Relaxed structures from a DFT study of the aqueous equilibrium [Cu(H2O)4]⁺ + I⁻ ⇌ [CuI(H2O)3] + H2O

They can include metastable forms and fragments. Learned potentials proposed many of the starting structures.

A dissolved species (1 Cu, 2 H, 1 I and 1 O atoms, singlet), relaxed in B3LYP-D4 in a continuum of water:
5
pbc="F F F"
Cu -0.148 0.598 -0.608
I -0.338 2.106 -2.52
O -0.041 -0.578 0.952
H -0.303 -1.502 0.795
H 0.83 -0.623 1.382

A dissolved species (1 Cu, 4 H, 1 I and 2 O atoms, singlet), relaxed in B3LYP-D4 in a continuum of water:
8
pbc="F F F"
Cu 0.097 -0.889 0.222
I 0.443 -3.343 0.444
O 0.241 0.356 -1.532
O -0.392 0.788 1.381
H 0.655 -0.083 -2.292
H 0.76 1.166 -1.397
H -0.811 0.595 2.235
H -0.993 1.41 0.939

A dissolved species (1 Cu, 6 H, 1 I and 3 O atoms, singlet), relaxed in B3LYP-D4 in a continuum of water:
11
pbc="F F F"
Cu 0.408 -0.594 0.351
I 1.771 -2.441 1.41
O -1.314 -0.915 -1.01
O -0.705 0.984 1.447
O 1.282 0.922 -1.031
H 2.239 0.801 -1.139
H -1.473 -1.856 -1.183
H -1.661 0.907 1.292
H -1.127 -0.534 -1.883
H -0.61 0.91 2.41
H 1.19 1.816 -0.665

A dissolved species with 12 outer waters (1 Cu, 30 H, 1 I and 15 O atoms, singlet), relaxed in B3LYP-D4 in a continuum of water:
47
pbc="F F F"
Cu 0.131 -0.859 0.475
I 1.673 -2.862 0.962
O -1.737 -1.11 -0.674
O -0.809 0.401 1.967
O 1.105 0.633 -0.862
H 1.779 0.123 -1.363
H -1.642 -1.892 -1.278
H -1.734 0.064 2.02
H -1.727 -0.312 -1.255
H -0.379 0.253 2.853
H 1.584 1.298 -0.312
O -3.255 -0.77 1.568
H -2.864 -0.956 0.679
H -4.01 -0.187 1.399
O -1.264 -3.209 -2.314
H -0.589 -2.798 -2.918
H -1.996 -3.47 -2.892
O -1.241 1.174 -2.11
H -0.342 1.1 -1.705
H -1.632 1.993 -1.72
O 0.577 -1.981 -3.885
H 1.326 -1.704 -3.315
H 0.134 -1.146 -4.169
O -2.146 3.43 -0.818
H -1.609 3.323 0.005
H -3.068 3.364 -0.526
O 0.4 -2.733 4.364
H 0.767 -2.925 3.479
H 1.008 -3.17 4.981
O 2.667 -1.234 -2.142
H 2.686 -1.862 -1.394
H 3.587 -1.161 -2.442
O 2.859 0.33 2.588
H 2.685 -0.46 2.045
H 2.631 1.089 2.004
O -0.527 3.001 1.375
H -0.751 3.533 2.153
H -0.703 2.055 1.637
O 0.612 0.045 4.218
H 1.462 0.172 3.734
H 0.557 -0.927 4.365
O -0.832 0.281 -4.638
H -1.018 0.712 -3.766
H -0.319 0.933 -5.139
O 2.102 2.433 0.928
H 2.66 3.19 0.7
H 1.205 2.797 1.137

A dissolved species with 12 outer waters (1 Cu, 28 H, 1 I and 14 O atoms, singlet), relaxed in B3LYP-D4 in a continuum of water:
44
pbc="F F F"
Cu 0.077 -1.083 -1.293
I 0.056 -3.548 -0.832
O 0.19 0.327 -2.784
O -0.369 0.395 0.186
H 0.285 -0.065 -3.693
H 0.957 0.946 -2.647
H -0.681 0.115 1.088
H -1.058 0.966 -0.222
O -3.62 -1.045 2.603
H -3.862 -1.841 3.101
H -3.527 -1.345 1.667
O -3.211 -1.715 -0.058
H -2.416 -2.267 -0.174
H -2.978 -0.878 -0.492
O 0.828 -3.476 -4.435
H 0.219 -4.107 -4.849
H 0.631 -3.538 -3.48
O 2.241 1.999 -2.239
H 2.053 2.908 -2.518
H 2.204 2.018 -1.248
O 2.608 0.186 2.73
H 2.507 0.682 1.886
H 2.175 -0.684 2.566
O 1.113 -2.156 2.462
H 0.286 -1.624 2.554
H 1.044 -2.556 1.577
O 0.566 1.553 3.92
H 1.358 1.039 3.606
H 0.677 1.652 4.877
O 1.97 1.752 0.465
H 1.115 1.263 0.361
H 1.724 2.538 1.006
O 1.127 3.706 2.258
H 0.847 3.029 2.919
H 0.306 4.141 1.981
O -1.875 1.815 -1.636
H -1.265 1.328 -2.236
H -2.761 1.499 -1.866
O -0.972 -0.395 2.662
H -0.667 0.318 3.263
H -1.932 -0.569 2.814
O 0.363 -0.873 -5.183
H 1.127 -0.588 -5.708
H 0.542 -1.82 -4.959
